Relaxed structures from a DFT study of P on Si's site next to a vacancy of Si in SiC (P63mc); 4H polytype, on the Si site with 4 C at 1.88 to 1.89 Å and the Si site with 4 C at 1.89 to 1.90 Å

They can include metastable forms, forms that only their symmetry keeps from distorting, and reference structures, such as a clean host or a free molecule. Many lattices were held, and may come from another functional. Learned potentials proposed many of the starting structures, and made any amorphous part.

A supercell with the defect (80 C, 1 P and 78 Si atoms, charge -3), relaxed in r2SCAN:
159
Lattice="-6.1558 10.6622 0 7.6948 -2.6655 -10.0772 -12.3116 -5.3311 0" pbc="T T T"
Si -1.54 -2.667 -10.076
C -6.155 -5.329 -8.195
C -3.076 -5.331 -8.19
C -7.698 -2.669 -8.189
C -4.615 -2.662 -8.189
C -1.534 -2.662 -8.182
C 1.537 -2.668 -8.191
C 4.615 -2.661 -8.186
C -9.234 -0.001 -8.192
C -6.156 0 -8.191
C -3.076 0 -8.186
C -0.001 0.001 -8.19
C 3.078 -0.002 -8.187
C -10.778 2.662 -8.189
C -7.695 2.665 -8.191
C -1.548 2.669 -8.206
C 1.542 2.664 -8.186
C -6.156 5.332 -8.186
C -3.079 5.322 -8.208
C -0.001 5.33 -8.185
C -4.615 2.667 -8.009
Si -4.613 -6.22 -7.568
Si -3.075 -3.552 -7.568
Si -0.002 -3.569 -7.562
Si -6.153 -3.549 -7.567
Si -7.683 -0.878 -7.568
Si -4.617 -0.872 -7.567
Si -1.552 -0.882 -7.562
Si 1.534 -0.892 -7.562
Si 4.621 -0.886 -7.555
Si -9.22 1.783 -7.568
Si -6.115 1.801 -7.583
Si -3.124 1.799 -7.579
Si -0.016 1.785 -7.57
Si 3.078 1.777 -7.555
Si -7.682 4.434 -7.567
Si -4.621 4.393 -7.579
Si -1.554 4.435 -7.569
Si 1.54 4.444 -7.56
Si -3.082 7.091 -7.572
Si -0.002 7.106 -7.558
C -7.683 -6.211 -5.659
C -9.232 -3.556 -5.663
C -6.156 -3.553 -5.676
C -3.079 -3.554 -5.668
C -10.775 -0.889 -5.661
C -7.699 -0.891 -5.67
C -4.617 -0.889 -5.655
C -1.536 -0.892 -5.659
C 1.54 -0.889 -5.668
C -12.315 1.777 -5.665
C -9.239 1.775 -5.671
C 0.003 1.779 -5.666
C -10.773 4.442 -5.676
C -7.696 4.443 -5.656
C -1.544 4.442 -5.662
C -6.159 7.112 -5.66
C -3.078 7.112 -5.672
C -6.184 1.762 -5.647
C -3.05 1.76 -5.644
C -4.618 4.476 -5.645
Si -4.621 -2.667 -5.053
Si -4.617 2.666 -5.096
Si -9.239 5.328 -5.054
Si -9.229 -5.333 -5.032
Si -6.14 -5.322 -5.025
Si -10.77 -2.667 -5.034
Si -7.692 -2.662 -5.039
Si -1.539 -2.666 -5.038
Si -9.232 0.001 -5.037
Si -6.164 0.005 -5.037
Si -3.072 0.003 -5.034
Si 0.002 0.001 -5.039
Si -13.852 2.671 -5.035
Si -10.77 2.664 -5.04
Si -7.695 2.657 -5.037
Si -1.541 2.659 -5.035
Si -6.151 5.334 -5.034
Si -3.086 5.336 -5.034
Si -0.005 5.332 -5.034
Si -4.617 7.995 -5.04
C -9.22 -5.339 -3.166
C -7.688 -2.661 -3.17
C -4.623 -2.713 -3.155
C -9.233 0 -3.15
C -13.85 2.682 -3.167
C -10.765 2.667 -3.171
C -4.616 2.665 -3.167
C -9.278 5.348 -3.155
C -4.618 7.995 -3.151
C -10.766 -2.667 -3.145
C -12.31 0.006 -3.145
C -6.151 -0.011 -3.146
C -3.083 -0.017 -3.142
C 0.005 0 -3.15
C -7.701 2.674 -3.145
C -1.533 2.667 -3.143
C -6.173 5.332 -3.142
C -3.073 5.337 -3.143
C -12.249 5.367 -3.138
C -7.7 7.993 -3.145
Si -10.75 -4.449 -2.5
Si -7.69 -4.43 -2.451
Si -12.305 -1.773 -2.51
Si -9.219 -1.782 -2.501
Si -6.17 -1.792 -2.509
Si -3.079 -1.79 -2.493
Si -13.844 0.909 -2.499
Si -10.769 0.902 -2.501
Si -7.695 0.887 -2.516
Si -4.618 0.89 -2.522
Si -1.538 0.885 -2.516
Si -12.298 3.55 -2.453
Si -9.252 3.546 -2.51
Si -15.377 3.56 -2.514
Si -6.153 3.551 -2.522
Si -3.081 3.554 -2.524
P -10.752 6.23 -2.474
Si -7.705 6.223 -2.493
Si -4.618 6.218 -2.515
Si -6.154 8.884 -2.515
C -10.57 6.336 -0.794
C -12.31 3.371 -0.693
C -14.006 6.308 -0.693
C -10.805 -4.455 -0.614
C -12.307 -1.772 -0.619
C -9.23 -1.751 -0.612
C -6.159 -1.779 -0.628
C -13.871 0.866 -0.613
C -10.746 0.879 -0.612
C -7.69 0.891 -0.622
C -4.622 0.888 -0.624
C -1.547 0.897 -0.623
C -3.085 3.542 -0.625
C -15.391 3.552 -0.627
C -9.233 3.551 -0.628
C -6.151 3.551 -0.623
C -7.665 6.208 -0.609
C -4.608 6.217 -0.622
C -9.227 8.915 -0.608
C -6.16 8.881 -0.622
Si -13.846 -2.66 -0.008
Si -10.759 -2.671 -0.009
Si -7.697 -2.724 -0.016
Si -12.305 0.017 -0.009
Si -6.16 -0.013 -0.006
Si -3.078 0.011 0.001
Si -0.009 0.001 -0.003
Si -16.915 2.672 -0.007
Si -13.805 2.694 -0.021
Si -10.821 2.691 -0.016
Si -7.704 2.669 -0.006
Si -4.62 2.659 -0.002
Si -9.265 5.339 -0.033
Si -6.142 5.331 0.001
Si -3.074 5.322 -0.004
Si -15.342 5.353 -0.021
Si -10.781 7.963 -0.034
Si -7.701 7.991 0.001
